Relaxed surfaces of V12Ni (R-3m)

Miller indices refer to the conventional cell with roughly a = 4.8 Å, c = 26.4 Å. A slab's termination, or an adsorbate's site, needn't be the most stable one. Unless it was free, the lattice is the bulk crystal's, which may come from another functional.

A (0 1 -1 11) slab (5 Ni and 60 V atoms, net moment 10.7 μB), relaxed in r2SCAN:
65
Lattice="4.7706 0 0 2.3853 17.5585 0 0 0 25.0153" pbc="T T F"
V 2.385 13.023 7.428
V 2.385 8.082 8.194
V 3.504 10.744 8.235
V 6.037 10.744 8.235
V 4.771 15.725 8.185
V 4.771 0.136 8.26
V 0.999 2.75 8.285
V 3.772 2.75 8.285
Ni 4.771 6.356 8.459
V 4.771 12.917 8.601
V 2.385 5.197 8.854
V 2.385 14.801 8.997
V 4.771 8.879 9.228
V 2.385 0.84 9.255
V 2.385 12.413 10.128
V 4.771 4.485 10.197
Ni 2.385 3.016 10.351
V 2.385 9.525 10.376
V 3.605 16.656 10.417
V 5.936 16.656 10.417
V 1.192 7.065 10.451
V 3.578 7.065 10.451
V 4.771 14.143 10.458
V 4.771 1.655 10.635
V 4.771 11.206 10.741
V 2.385 5.288 11.511
V 2.385 14.816 11.593
V 2.385 0.882 12.147
V 4.771 8.861 12.126
V 2.385 10.571 12.413
V 1.174 3.481 12.466
V 3.596 3.481 12.466
V 3.559 13.023 12.549
V 5.982 13.023 12.549
Ni 2.385 17.031 12.508
V 4.771 5.933 12.603
V 2.385 7.643 12.889
V 4.771 15.622 12.868
V 4.771 1.688 13.422
V 4.771 11.216 13.504
V 2.385 5.298 14.274
V 2.385 14.85 14.38
V 2.385 2.361 14.557
V 4.771 6.979 14.64
V 3.578 9.44 14.564
V 5.963 9.44 14.564
V 3.605 17.407 14.598
V 5.936 17.407 14.598
Ni 4.771 13.489 14.665
V 2.385 12.019 14.818
V 4.771 4.091 14.888
V 2.385 7.625 15.787
V 4.771 15.664 15.76
V 4.771 1.703 16.018
V 4.771 11.307 16.161
V 2.385 3.588 16.414
Ni 2.385 10.148 16.556
V 3.384 13.754 16.731
V 6.157 13.754 16.731
V 2.385 0.779 16.83
V 1.118 5.76 16.78
V 3.652 5.76 16.78
V 4.771 8.422 16.821
V 2.385 16.368 16.755
V 4.771 3.481 17.588

A (01-15) slab (4 Ni and 48 V atoms, net moment 0.7 μB), relaxed in r2SCAN:
52
Lattice="4.7706 0 0 2.3853 11.2354 0 0 0 27.3037" pbc="T T F"
V 3.649 5.297 7.295
V 5.892 5.297 7.295
V 2.385 8.191 7.86
V 4.771 2.61 8.044
V 4.771 10.041 8.491
V 2.385 3.631 8.644
V 4.771 7.163 8.593
Ni 2.385 1.09 8.786
V 2.385 6.247 9.447
V 4.771 4.564 9.622
V 2.385 11.186 9.638
V 3.596 8.714 10.209
V 5.945 8.714 10.209
V 1.183 2.33 10.486
V 3.587 2.33 10.486
V 4.771 6.381 11.157
V 4.771 11.056 11.214
V 2.385 4.588 11.487
V 2.385 7.389 11.902
Ni 2.385 9.831 12.017
V 4.771 1.044 12.156
V 4.771 3.756 12.566
V 4.771 8.635 12.832
V 2.385 2.025 12.909
V 3.557 6.103 13.498
V 5.984 6.103 13.498
V 3.599 10.986 13.806
V 5.942 10.986 13.806
V 2.385 3.829 14.395
V 2.385 8.454 14.472
V 4.771 2.098 14.738
V 4.771 4.81 15.148
Ni 4.771 7.258 15.287
V 4.771 9.701 15.401
V 2.385 1.265 15.816
V 2.385 6.033 16.09
V 2.385 10.708 16.147
V 1.183 3.523 16.817
V 3.587 3.523 16.817
V 3.56 8.375 17.095
V 5.981 8.375 17.095
V 4.771 1.289 17.681
V 4.771 5.903 17.666
V 4.771 10.842 17.857
Ni 2.385 4.763 18.517
V 2.385 2.223 18.659
V 2.385 9.926 18.711
V 2.385 7.048 18.813
V 4.771 3.244 19.26
V 4.771 8.899 19.444
V 1.121 0.557 20.008
V 3.649 0.557 20.008

A (11-23) slab (5 Ni and 60 V atoms, net moment 0.9 μB), relaxed in r2SCAN with the first 24 atoms held:
65
Lattice="8.2629 0 0 -1.3772 9.1929 0 0 0 25.6654" pbc="T T F"
V 2.057 8.975 10.75
V 5.492 4.765 10.838
V 1.377 6.3 11.251
Ni 6.886 6.717 11.363
V 4.131 7.134 11.475
V 0.017 8.67 11.887
V 3.451 4.459 11.976
V 7.583 4.452 12.004
V 5.509 0.71 12.219
V 0 1.814 12.515
V 2.754 1.808 12.514
V 5.509 2.913 12.81
V 2.057 8.364 13.025
V 1.36 4.146 13.142
V 6.189 8.356 13.053
V 5.509 5.682 13.554
Ni 2.754 6.098 13.666
V 0 6.515 13.778
V 4.148 8.051 14.191
V 3.451 3.833 14.308
V 7.583 3.84 14.279
V 1.377 0.091 14.522
V 4.131 1.195 14.819
V 6.886 1.19 14.817
V 1.321 0.623 7.333
V 3.955 6.13 7.406
V 7.085 6.464 7.441
V 5.492 2.073 7.93
V -0.036 3.008 8.178
V 2.764 3.024 8.178
V 7.619 0.198 8.289
V 3.356 0.313 8.278
V 1.313 5.59 8.279
V 5.499 4.012 8.368
V 5.497 6.837 9.202
Ni 2.741 7.311 9.184
V -0.012 7.827 9.257
V 5.501 0.106 9.468
V -0.641 5.105 9.524
V 3.375 5.027 9.595
V 1.372 1.271 9.888
V 4.099 2.394 10.253
V 6.885 2.401 10.252
V 1.348 3.572 10.5
V 6.164 9.042 10.695
V 1.352 2.329 15.199
V 5.503 3.504 15.412
V 2.01 7.696 15.411
V 6.246 7.702 15.382
V 1.389 4.999 15.868
Ni 6.91 5.465 15.987
V 4.157 5.918 15.996
V 3.372 3.163 16.633
V 0.016 7.401 16.646
V 4.162 8.798 16.554
V 7.618 3.111 16.722
V 2.782 0.592 16.935
V -0.071 0.585 16.96
V 5.448 1.803 17.371
V 2.445 7.09 17.685
V 5.824 7.188 17.8
V 5.397 4.53 17.86
V 1.344 2.825 18.015
Ni 2.817 4.858 18.108
V 0.084 5.292 18.117

A (1 0 -1 10) slab (5 Ni and 60 V atoms, net moment 0.4 μB), relaxed in r2SCAN with the first 25 atoms held:
65
Lattice="4.7706 0 0 0 16.3852 0 0 0 25.225" pbc="T T F"
V 1.207 13.617 10.652
V 3.563 13.617 10.652
V 0 16.038 10.693
V 0 9.387 10.843
V 2.385 11.012 10.864
V 2.385 4.361 11.014
V 1.178 6.782 11.056
V 3.593 6.782 11.056
V 0 2.584 11.229
V 2.385 15.332 11.757
Ni 0 11.936 11.973
V 2.385 8.54 12.189
V 0 4.902 12.717
V 1.178 0.704 12.89
V 3.593 0.704 12.89
V 2.385 3.125 12.932
V 2.385 12.859 13.082
V 0 14.485 13.103
V 0 7.834 13.253
V 1.207 10.255 13.294
V 3.563 10.255 13.294
V 2.385 6.057 13.468
V 0 2.419 13.996
Ni 2.385 15.408 14.212
V 0 12.012 14.427
V 2.385 7.903 7.247
V 2.385 1.039 7.74
Ni 0 5.522 7.668
V 1.242 10.128 8.376
V 3.529 10.128 8.376
V 2.385 12.692 8.436
V 0 14.566 8.423
V 1.288 3.307 8.704
V 3.483 3.307 8.704
V 2.385 5.864 8.768
V 0 7.632 8.758
V 0 1.084 8.942
V 2.385 15.518 9.229
V 0 11.841 9.445
Ni 2.385 8.487 9.728
V 0 4.987 9.941
V 2.385 1.466 10.469
V 2.385 8.371 14.978
V 1.214 4.213 15.073
V 3.557 4.213 15.073
V 0 6.626 15.207
V 2.385 1.595 15.342
V 0 16.342 15.378
V 2.385 11.236 15.519
V 1.186 13.744 15.525
V 3.585 13.744 15.525
V 0 9.511 15.657
V 2.385 6.012 16.297
Ni 0 2.58 16.512
V 2.385 15.517 16.72
V 0 11.776 16.979
V 0 5.053 17.335
V 2.385 9.863 17.331
V 2.385 3.532 17.371
V 1.017 7.641 17.469
V 3.753 7.641 17.469
V 2.385 12.877 17.649
V 1.187 0.907 17.678
V 3.583 0.907 17.678
V 0 14.693 17.724

A (0 1 -1 11) slab (5 Ni and 60 V atoms, net moment 9.6 μB), relaxed in r2SCAN with the first 24 atoms held:
65
Lattice="4.7706 0 0 2.3853 17.5585 0 0 0 24.3112" pbc="T T F"
Ni 2.385 3.037 10.419
V 1.207 7.022 10.426
V 3.563 7.022 10.426
V 4.771 14.175 10.358
V 3.593 16.611 10.411
V 5.949 16.611 10.411
V 2.385 9.458 10.479
V 4.771 1.631 10.743
V 4.771 11.221 10.764
V 2.385 5.262 11.458
V 2.385 14.806 11.468
V 2.385 0.879 12.184
V 4.771 8.848 12.162
V 2.385 10.611 12.447
V 1.178 3.458 12.515
V 3.593 3.458 12.515
V 3.563 13.046 12.5
V 5.978 13.046 12.5
Ni 2.385 17.031 12.508
V 4.771 5.893 12.568
V 4.771 15.625 12.832
V 2.385 7.656 12.853
V 4.771 1.698 13.547
V 4.771 11.242 13.557
V 4.771 4.596 7.313
V 2.385 12.907 7.381
V 4.771 15.722 8.148
V 4.771 0.038 8.244
V 2.385 7.983 8.208
V 1.091 2.608 8.314
V 3.679 2.608 8.314
V 3.493 10.668 8.267
V 6.048 10.668 8.267
Ni 4.771 6.557 8.395
V 4.771 12.852 8.561
V 2.385 5.065 8.727
V 2.385 14.758 8.916
V 2.385 0.794 9.329
V 4.771 8.889 9.32
V 4.771 4.443 10.091
V 2.385 12.395 10.097
V 2.385 5.31 14.27
V 2.385 14.873 14.316
V 4.771 6.989 14.612
V 3.581 9.447 14.573
V 5.96 9.447 14.573
Ni 4.771 13.506 14.634
V 3.599 17.425 14.585
V 5.942 17.425 14.585
V 2.385 2.383 14.667
V 2.385 12.045 14.797
V 4.771 4.119 14.902
V 2.385 7.646 15.749
V 4.771 15.648 15.724
V 4.771 1.782 16.118
V 4.771 11.321 16.169
Ni 2.385 10.183 16.545
V 2.385 3.688 16.572
V 2.385 0.628 16.716
V 1.141 5.822 16.733
V 3.629 5.822 16.733
V 3.371 13.748 16.709
V 6.171 13.748 16.709
V 2.385 16.352 16.727
V 4.771 8.38 16.807

A (11-20) slab (5 Ni and 60 V atoms, net moment 1.1 μB), relaxed in r2SCAN with the first 26 atoms held:
65
Lattice="8.2629 0 0 2.7543 8.878 0 0 0 25.3085" pbc="T T F"
V 7.566 2.022 10.843
V 3.451 6.856 10.843
V 3.434 2.022 10.873
V 7.583 6.856 10.873
Ni 0 0 12.051
V 5.509 0.432 12.051
V 1.394 2.022 12.051
V 5.509 3.298 12.051
V 2.754 4.436 12.051
V 8.263 4.442 12.051
V 5.509 5.58 12.051
V 9.623 6.856 12.051
V 5.509 8.446 12.051
V 3.434 2.022 13.229
V 7.583 6.856 13.229
V 7.566 2.022 13.258
V 3.451 6.856 13.258
Ni 4.131 0 14.436
V 1.377 0.432 14.436
V 5.525 2.022 14.436
V 1.377 3.298 14.436
V 4.131 4.442 14.436
V 6.886 4.436 14.436
V 9.64 5.58 14.436
V 5.492 6.856 14.436
V 9.64 8.446 14.436
V 1.427 2.042 7.148
V 9.59 6.836 7.148
Ni 0 0 7.397
V 5.502 3.504 7.522
V 5.515 5.374 7.522
V 5.618 0.401 7.558
V 8.288 4.421 7.569
V 2.729 4.457 7.569
V 5.399 8.477 7.558
V 7.668 2.011 8.442
V 3.371 2.062 8.37
V 7.646 6.816 8.37
V 3.35 6.867 8.442
Ni 4.131 0 9.67
V 1.395 0.474 9.68
V 5.525 2.041 9.655
V 1.396 3.254 9.676
V 4.092 4.445 9.743
V 6.925 4.433 9.743
V 9.621 5.624 9.676
V 5.492 6.838 9.655
V 9.622 8.404 9.68
V 7.63 2.092 15.713
V 3.387 6.786 15.713
V 3.379 2.08 15.764
V 7.638 6.798 15.764
V 5.498 0.441 16.596
V 5.52 8.437 16.596
Ni 0 0 16.709
V 5.52 3.264 16.665
V 2.804 4.445 16.699
V 8.214 4.433 16.699
V 5.497 5.614 16.665
V 1.421 1.927 17.099
V 9.596 6.951 17.099
V 3.869 1.419 18.122
V 7.049 1.647 18.117
V 3.969 7.231 18.117
V 7.148 7.459 18.122

A (0001) slab (2 Ni and 24 V atoms, net moment 0.6 μB), relaxed in r2SCAN with the first 12 atoms held:
26
Lattice="4.7706 0 0 -2.3853 4.1315 0 0 0 31.1785" pbc="T T F"
Ni 0 0 11.722
V 2.385 1.377 12.154
V 0 1.394 13.744
V -1.178 3.434 13.744
V 1.178 3.434 13.744
V 2.385 1.377 15.02
V 0 0 16.164
V 0 2.754 16.158
V 2.385 1.377 17.302
V 0 1.36 18.578
V -1.207 3.451 18.578
V 1.207 3.451 18.578
V 0 0 7.419
V 2.385 1.377 7.42
V 0 2.754 8.292
V 1.206 0.696 9.706
V 3.565 0.696 9.706
V 2.385 2.739 9.706
V 0 2.754 11.27
V 2.385 1.377 20.163
Ni 0 2.754 20.615
V 0 0 21.055
V 2.385 0.042 22.624
V 1.229 2.045 22.624
V 3.542 2.045 22.624
V 0 0 23.9

A (10-11) slab with OH added as an adsorbate (1 H, 6 Ni, 1 O and 72 V atoms, net moment 6.3 μB), relaxed in r2SCAN with the first 40 atoms held:
80
Lattice="2.3853 8.9842 0 -9.5412 0 0 0 0 26.4582" pbc="T T F"
V -4.771 2.239 6.053
V 0 2.239 6.053
V -7.156 3.778 6.463
V -2.385 3.778 6.463
V -7.156 0.298 6.754
V -2.385 0.298 6.754
V -5.838 6.745 7.362
V -3.703 6.745 7.362
V -1.067 6.745 7.362
V 1.067 6.745 7.362
V -4.771 4.355 7.572
V 0 4.355 7.572
Ni -7.156 8.967 7.722
Ni -2.385 8.967 7.722
V -8.344 2.109 8.234
V -5.968 2.109 8.234
V -3.573 2.109 8.234
V -1.198 2.109 8.234
V -7.156 4.617 8.768
V -2.385 4.617 8.768
V -4.771 8.748 9.281
V 0 8.748 9.281
V -7.156 7.283 9.437
V -2.385 7.283 9.437
V -4.771 5.994 9.728
V 0 5.994 9.728
V -4.771 3.636 10.188
V 0 3.636 10.188
V -7.156 2.409 10.324
V -2.385 2.409 10.324
V -4.771 0.88 10.572
V 0 0.88 10.572
V -7.156 5.041 11.313
V -2.385 5.041 11.313
V -5.98 7.519 11.529
V -3.562 7.519 11.529
V -1.209 7.519 11.529
V 1.209 7.519 11.529
Ni -7.156 0.633 11.979
Ni -2.385 0.633 11.979
V -8.359 2.73 12.422
V -5.94 2.731 12.44
V -3.6 2.73 12.44
V -1.181 2.728 12.424
V -4.769 5.205 12.639
V 0.001 5.205 12.638
V -4.771 0.388 13.395
V 0 0.381 13.388
V -4.767 7.842 13.641
V -0.003 7.846 13.632
V -7.162 6.597 13.754
V -2.377 6.594 13.752
V -7.167 4.244 14.247
V -2.375 4.241 14.249
V 0 2.963 14.519
V -4.772 2.968 14.571
V -7.161 1.501 14.67
V -2.38 1.505 14.683
V -4.767 5.595 15.145
V 0.003 5.634 15.164
V -5.947 8.099 15.732
V -3.584 8.09 15.736
V -1.198 8.119 15.719
V 1.204 8.126 15.714
Ni -4.777 1.243 16.226
Ni 0.011 1.268 16.222
V -7.166 5.866 16.362
V -2.367 5.855 16.359
V -8.288 3.531 16.627
V -1.251 3.512 16.625
V -6.056 3.491 16.711
V -3.484 3.48 16.707
V -2.366 0.944 17.192
V -7.17 0.987 17.163
V -4.768 6.07 17.48
V 0.005 6.448 17.464
V -7.08 7.922 17.892
V -2.455 7.915 17.895
O -4.766 4.184 18.178
H -4.771 3.919 19.104

A (10-11) slab with OH added as an adsorbate (1 H, 6 Ni, 1 O and 72 V atoms, net moment 6.3 μB), relaxed in r2SCAN with the first 40 atoms held:
80
Lattice="2.3853 8.9842 0 -9.5412 0 0 0 0 26.4582" pbc="T T F"
V -4.771 2.239 6.053
V 0 2.239 6.053
V -7.156 3.778 6.463
V -2.385 3.778 6.463
V -7.156 0.298 6.754
V -2.385 0.298 6.754
V -5.838 6.745 7.362
V -3.703 6.745 7.362
V -1.067 6.745 7.362
V 1.067 6.745 7.362
V -4.771 4.355 7.572
V 0 4.355 7.572
Ni -7.156 8.967 7.722
Ni -2.385 8.967 7.722
V -8.344 2.109 8.234
V -5.968 2.109 8.234
V -3.573 2.109 8.234
V -1.198 2.109 8.234
V -7.156 4.617 8.768
V -2.385 4.617 8.768
V -4.771 8.748 9.281
V 0 8.748 9.281
V -7.156 7.283 9.437
V -2.385 7.283 9.437
V -4.771 5.994 9.728
V 0 5.994 9.728
V -4.771 3.636 10.188
V 0 3.636 10.188
V -7.156 2.409 10.324
V -2.385 2.409 10.324
V -4.771 0.88 10.572
V 0 0.88 10.572
V -7.156 5.041 11.313
V -2.385 5.041 11.313
V -5.98 7.519 11.529
V -3.562 7.519 11.529
V -1.209 7.519 11.529
V 1.209 7.519 11.529
Ni -7.156 0.633 11.979
Ni -2.385 0.633 11.979
V -8.377 2.725 12.427
V -5.931 2.725 12.427
V -3.585 2.74 12.432
V -1.188 2.737 12.422
V -4.776 5.205 12.643
V 0 5.211 12.653
V -4.77 0.391 13.388
V -0.001 0.387 13.386
V -4.767 7.832 13.617
V -0.004 7.857 13.652
V -7.173 6.609 13.768
V -2.367 6.599 13.776
V -7.163 4.243 14.206
V -2.376 4.264 14.268
V -4.771 2.967 14.544
V -0.013 2.966 14.526
V -7.164 1.482 14.656
V -2.387 1.519 14.667
V -4.769 5.627 15.189
V -0.015 5.647 15.202
V -5.973 8.132 15.678
V -3.574 8.133 15.684
V 1.178 8.155 15.749
V -1.183 8.126 15.754
Ni -4.807 1.271 16.241
Ni 0.003 1.277 16.223
V -7.167 5.907 16.351
V -2.394 5.886 16.424
V -6.222 3.43 16.639
V -8.156 3.465 16.623
V -1.195 3.598 16.611
V -3.614 3.582 16.658
V -2.387 1.064 17.142
V -7.217 0.868 17.199
V -4.851 6.576 17.479
V -0.012 6.509 17.602
V -2.456 8.019 17.874
V -7.21 7.939 17.98
O 1.034 7.116 19.217
H 1.298 6.477 19.886

A (10-11) slab (6 Ni and 72 V atoms, net moment 7.2 μB), relaxed in r2SCAN with the first 40 atoms held:
78
Lattice="2.3853 8.9842 0 -9.5412 0 0 0 0 26.4582" pbc="T T F"
V -4.771 2.239 6.053
V 0 2.239 6.053
V -7.156 3.778 6.463
V -2.385 3.778 6.463
V -7.156 0.298 6.754
V -2.385 0.298 6.754
V -5.838 6.745 7.362
V -3.703 6.745 7.362
V -1.067 6.745 7.362
V 1.067 6.745 7.362
V -4.771 4.355 7.572
V 0 4.355 7.572
Ni -7.156 8.967 7.722
Ni -2.385 8.967 7.722
V -8.344 2.109 8.234
V -5.968 2.109 8.234
V -3.573 2.109 8.234
V -1.198 2.109 8.234
V -7.156 4.617 8.768
V -2.385 4.617 8.768
V -4.771 8.748 9.281
V 0 8.748 9.281
V -7.156 7.283 9.437
V -2.385 7.283 9.437
V -4.771 5.994 9.728
V 0 5.994 9.728
V -4.771 3.636 10.188
V 0 3.636 10.188
V -7.156 2.409 10.324
V -2.385 2.409 10.324
V -4.771 0.88 10.572
V 0 0.88 10.572
V -7.156 5.041 11.313
V -2.385 5.041 11.313
V -5.98 7.519 11.529
V -3.562 7.519 11.529
V -1.209 7.519 11.529
V 1.209 7.519 11.529
Ni -7.156 0.633 11.979
Ni -2.385 0.633 11.979
V -8.363 2.731 12.429
V -5.943 2.73 12.431
V -3.592 2.732 12.431
V -1.174 2.731 12.429
V -4.77 5.209 12.647
V 0 5.207 12.646
V -4.772 0.386 13.386
V -0.001 0.385 13.387
V -4.769 7.841 13.634
V 0.001 7.841 13.636
V -7.154 6.601 13.767
V -2.384 6.6 13.767
V -7.166 4.253 14.238
V -2.392 4.253 14.241
V -4.776 2.971 14.533
V -0.006 2.967 14.529
V -7.157 1.492 14.672
V -2.388 1.493 14.671
V -4.77 5.631 15.187
V 0 5.63 15.185
V -5.974 8.125 15.715
V -3.592 8.13 15.725
V -1.204 8.124 15.716
V 1.178 8.131 15.724
Ni -4.786 1.269 16.229
Ni -0.014 1.269 16.231
V -7.157 5.876 16.392
V -2.388 5.874 16.391
V -6.099 3.503 16.619
V -1.31 3.514 16.618
V -8.309 3.52 16.651
V -3.549 3.525 16.652
V -7.168 0.952 17.208
V -2.395 0.961 17.201
V -4.784 6.479 17.507
V -0.01 6.475 17.504
V -7.159 8.005 17.899
V -2.383 8.005 17.899

A (10-11) slab with N added as an adsorbate (1 N, 6 Ni and 72 V atoms, net moment 7.1 μB), relaxed in r2SCAN with the first 40 atoms held:
79
Lattice="2.3853 8.9842 0 -9.5412 0 0 0 0 26.4582" pbc="T T F"
V -4.771 2.239 6.053
V 0 2.239 6.053
V -7.156 3.778 6.463
V -2.385 3.778 6.463
V -7.156 0.298 6.754
V -2.385 0.298 6.754
V -5.838 6.745 7.362
V -3.703 6.745 7.362
V -1.067 6.745 7.362
V 1.067 6.745 7.362
V -4.771 4.355 7.572
V 0 4.355 7.572
Ni -7.156 8.967 7.722
Ni -2.385 8.967 7.722
V -8.344 2.109 8.234
V -5.968 2.109 8.234
V -3.573 2.109 8.234
V -1.198 2.109 8.234
V -7.156 4.617 8.768
V -2.385 4.617 8.768
V -4.771 8.748 9.281
V 0 8.748 9.281
V -7.156 7.283 9.437
V -2.385 7.283 9.437
V -4.771 5.994 9.728
V 0 5.994 9.728
V -4.771 3.636 10.188
V 0 3.636 10.188
V -7.156 2.409 10.324
V -2.385 2.409 10.324
V -4.771 0.88 10.572
V 0 0.88 10.572
V -7.156 5.041 11.313
V -2.385 5.041 11.313
V -5.98 7.519 11.529
V -3.562 7.519 11.529
V -1.209 7.519 11.529
V 1.209 7.519 11.529
Ni -7.156 0.633 11.979
Ni -2.385 0.633 11.979
V -8.352 2.733 12.431
V -5.957 2.732 12.422
V -3.608 2.725 12.426
V -1.164 2.722 12.425
V -0.003 5.21 12.623
V -4.767 5.214 12.653
V -4.775 0.383 13.397
V 0.004 0.383 13.409
V 0.009 7.853 13.631
V -4.773 7.858 13.667
V -7.123 6.59 13.767
V -2.416 6.62 13.766
V -2.409 4.254 14.204
V -7.141 4.25 14.258
V -4.776 2.983 14.519
V -0.005 2.965 14.52
V -7.147 1.491 14.696
V -2.401 1.488 14.656
V -0.006 5.583 15.123
V -4.772 5.664 15.223
V -1.157 8.087 15.683
V 1.163 8.053 15.685
V -5.987 8.125 15.782
V -3.573 8.181 15.785
Ni -4.722 1.295 16.226
Ni -0.047 1.251 16.197
V -7.153 5.827 16.404
V -2.382 5.918 16.361
V -8.39 3.493 16.636
V -5.98 3.505 16.624
V -3.403 3.544 16.631
V -1.42 3.491 16.606
V -2.388 1.064 17.123
V -7.153 0.985 17.216
V -0.007 6.199 17.417
V -4.75 6.537 17.543
N 0.006 8.131 17.566
V -2.082 8.047 17.889
V 2.095 8.026 17.881

A (10-11) slab with N added as an adsorbate (1 N, 2 Ni and 24 V atoms, net moment 3.1 μB), relaxed in RPBE with the first 15 atoms held:
27
Lattice="4.8511 0 0 -2.4255 8.9866 0 0 0 22.503" pbc="T T F"
V 0 2.198 6.154
V 2.426 3.662 6.575
V 2.426 0.341 6.879
V -1.089 6.727 7.358
V 1.089 6.727 7.358
V 0 4.305 7.583
Ni 2.426 8.959 7.736
V 1.218 2.089 8.378
V 3.633 2.089 8.378
V 2.426 4.567 8.791
V 0 8.712 9.322
V 2.426 7.276 9.454
V 0 6.047 9.744
V 0 3.594 10.259
V 2.426 2.365 10.549
V -0.043 0.94 10.686
V 2.513 5.086 11.209
V 1.272 7.55 11.628
V -1.165 7.574 11.642
Ni 2.415 0.699 12.272
V 1.008 2.822 12.579
V 0.202 5.335 12.553
V 3.536 3.111 12.7
V -0.075 0.333 13.145
N 1.906 4.399 13.202
V 2.681 6.091 13.515
V 0.112 7.571 13.882

A (10-11) slab with CO added as an adsorbate (1 C, 6 Ni, 1 O and 72 V atoms, net moment 5.1 μB), relaxed in r2SCAN with the first 40 atoms held:
80
Lattice="2.3853 8.9842 0 -9.5412 0 0 0 0 26.4582" pbc="T T F"
V -4.771 2.239 6.053
V 0 2.239 6.053
V -7.156 3.778 6.463
V -2.385 3.778 6.463
V -7.156 0.298 6.754
V -2.385 0.298 6.754
V -5.838 6.745 7.362
V -3.703 6.745 7.362
V -1.067 6.745 7.362
V 1.067 6.745 7.362
V -4.771 4.355 7.572
V 0 4.355 7.572
Ni -7.156 8.967 7.722
Ni -2.385 8.967 7.722
V -8.344 2.109 8.234
V -5.968 2.109 8.234
V -3.573 2.109 8.234
V -1.198 2.109 8.234
V -7.156 4.617 8.768
V -2.385 4.617 8.768
V -4.771 8.748 9.281
V 0 8.748 9.281
V -7.156 7.283 9.437
V -2.385 7.283 9.437
V -4.771 5.994 9.728
V 0 5.994 9.728
V -4.771 3.636 10.188
V 0 3.636 10.188
V -7.156 2.409 10.324
V -2.385 2.409 10.324
V -4.771 0.88 10.572
V 0 0.88 10.572
V -7.156 5.041 11.313
V -2.385 5.041 11.313
V -5.98 7.519 11.529
V -3.562 7.519 11.529
V -1.209 7.519 11.529
V 1.209 7.519 11.529
Ni -7.156 0.633 11.979
Ni -2.385 0.633 11.979
V -8.358 2.727 12.422
V -5.944 2.729 12.435
V -3.606 2.731 12.428
V -1.184 2.732 12.419
V -4.771 5.212 12.648
V 0.001 5.214 12.61
V -4.769 0.379 13.403
V 0.002 0.376 13.418
V 0.012 7.866 13.649
V -4.773 7.852 13.655
V -7.144 6.607 13.777
V -2.396 6.616 13.759
V -7.138 4.255 14.236
V -2.382 4.267 14.219
V -4.755 2.99 14.543
V 0.015 2.966 14.489
V -7.148 1.482 14.692
V -2.38 1.5 14.667
V -0.003 5.602 15.102
V -4.799 5.657 15.214
V -3.57 8.147 15.744
V -5.983 8.132 15.769
V -1.164 8.1 15.76
V 1.151 8.05 15.755
Ni -4.724 1.286 16.241
Ni -0.023 1.271 16.211
V -7.17 5.837 16.399
V -2.394 5.895 16.365
V -8.272 3.501 16.597
V -5.976 3.51 16.636
V -1.211 3.584 16.578
V -3.449 3.569 16.653
V -2.352 1.136 17.134
V -7.151 0.927 17.231
V -0.087 6.16 17.473
V -4.73 6.538 17.544
C 0.012 8.201 17.713
V -7.328 8.037 17.904
V -2.183 8.006 17.935
O -0.526 7.476 18.841

A (10-11) slab with CO added as an adsorbate (1 C, 6 Ni, 1 O and 72 V atoms, net moment 4.8 μB), relaxed in r2SCAN with the first 40 atoms held:
80
Lattice="2.3853 8.9842 0 -9.5412 0 0 0 0 26.4582" pbc="T T F"
V -4.771 2.239 6.053
V 0 2.239 6.053
V -7.156 3.778 6.463
V -2.385 3.778 6.463
V -7.156 0.298 6.754
V -2.385 0.298 6.754
V -5.838 6.745 7.362
V -3.703 6.745 7.362
V -1.067 6.745 7.362
V 1.067 6.745 7.362
V -4.771 4.355 7.572
V 0 4.355 7.572
Ni -7.156 8.967 7.722
Ni -2.385 8.967 7.722
V -8.344 2.109 8.234
V -5.968 2.109 8.234
V -3.573 2.109 8.234
V -1.198 2.109 8.234
V -7.156 4.617 8.768
V -2.385 4.617 8.768
V -4.771 8.748 9.281
V 0 8.748 9.281
V -7.156 7.283 9.437
V -2.385 7.283 9.437
V -4.771 5.994 9.728
V 0 5.994 9.728
V -4.771 3.636 10.188
V 0 3.636 10.188
V -7.156 2.409 10.324
V -2.385 2.409 10.324
V -4.771 0.88 10.572
V 0 0.88 10.572
V -7.156 5.041 11.313
V -2.385 5.041 11.313
V -5.98 7.519 11.529
V -3.562 7.519 11.529
V -1.209 7.519 11.529
V 1.209 7.519 11.529
Ni -7.156 0.633 11.979
Ni -2.385 0.633 11.979
V -8.35 2.732 12.413
V -5.949 2.735 12.424
V -3.611 2.732 12.422
V -1.17 2.73 12.414
V -4.768 5.216 12.644
V 0.001 5.218 12.614
V -4.764 0.381 13.393
V -0.002 0.384 13.415
V -4.775 7.859 13.659
V 0.005 7.857 13.663
V -7.137 6.613 13.783
V -2.394 6.639 13.782
V -7.144 4.259 14.228
V -2.389 4.27 14.191
V -4.766 2.982 14.524
V 0.006 2.979 14.474
V -2.381 1.487 14.624
V -7.156 1.505 14.68
V 0.008 5.599 15.145
V -4.791 5.66 15.208
V -5.974 8.147 15.787
V 1.16 8.064 15.774
V -3.55 8.183 15.757
V -1.145 8.154 15.799
Ni -0.037 1.28 16.179
Ni -4.725 1.324 16.251
V -2.409 5.916 16.344
V -7.144 5.837 16.375
V -8.321 3.491 16.548
V -3.378 3.526 16.597
V -1.358 3.505 16.563
V -5.973 3.554 16.609
V -7.168 0.998 17.202
V -2.323 1.117 17.224
V -0.037 6.099 17.469
V -4.819 6.574 17.53
C -0.026 8.066 17.737
V -2.268 7.968 17.953
V 2.139 8.123 17.978
O 0.455 8.973 18.735

A (10-11) slab with NiV10 beyond the crystal's formula (3 Ni and 34 V atoms, net moment 1.8 μB), relaxed in r2SCAN:
37
Lattice="4.7706 0 0 -2.3853 8.9842 0 0 0 26.4582" pbc="T T F"
V 2.404 4.048 7.755
V 2.403 0.172 8.009
V -1.11 6.753 8.677
V 1.133 6.751 8.677
V 0.009 4.397 8.891
Ni 2.395 8.943 9.099
V 1.205 2.095 9.402
V 3.583 2.099 9.427
V 2.383 4.614 10.039
V 0.005 8.741 10.513
V 2.392 7.26 10.77
V 0.005 5.992 11.027
V 0.001 3.624 11.399
V 2.384 2.378 11.534
V -0.001 0.882 11.787
V 2.386 5.033 12.571
V -1.209 7.528 12.827
V 1.202 7.526 12.829
Ni 2.385 0.633 13.229
V 1.183 2.725 13.63
V 3.594 2.723 13.632
V 0 5.217 13.888
V 0.001 0.384 14.672
V 0.001 7.873 14.924
V 2.385 6.626 15.059
V 2.38 4.258 15.432
V -0.006 2.991 15.688
V 2.38 1.51 15.945
V 0.002 5.637 16.419
V -1.198 8.152 17.031
V 1.18 8.156 17.056
Ni -0.01 1.308 17.359
V 2.377 5.853 17.567
V 1.252 3.5 17.781
V 3.495 3.498 17.781
V 2.368 1.095 18.449
V -0.018 6.202 18.703
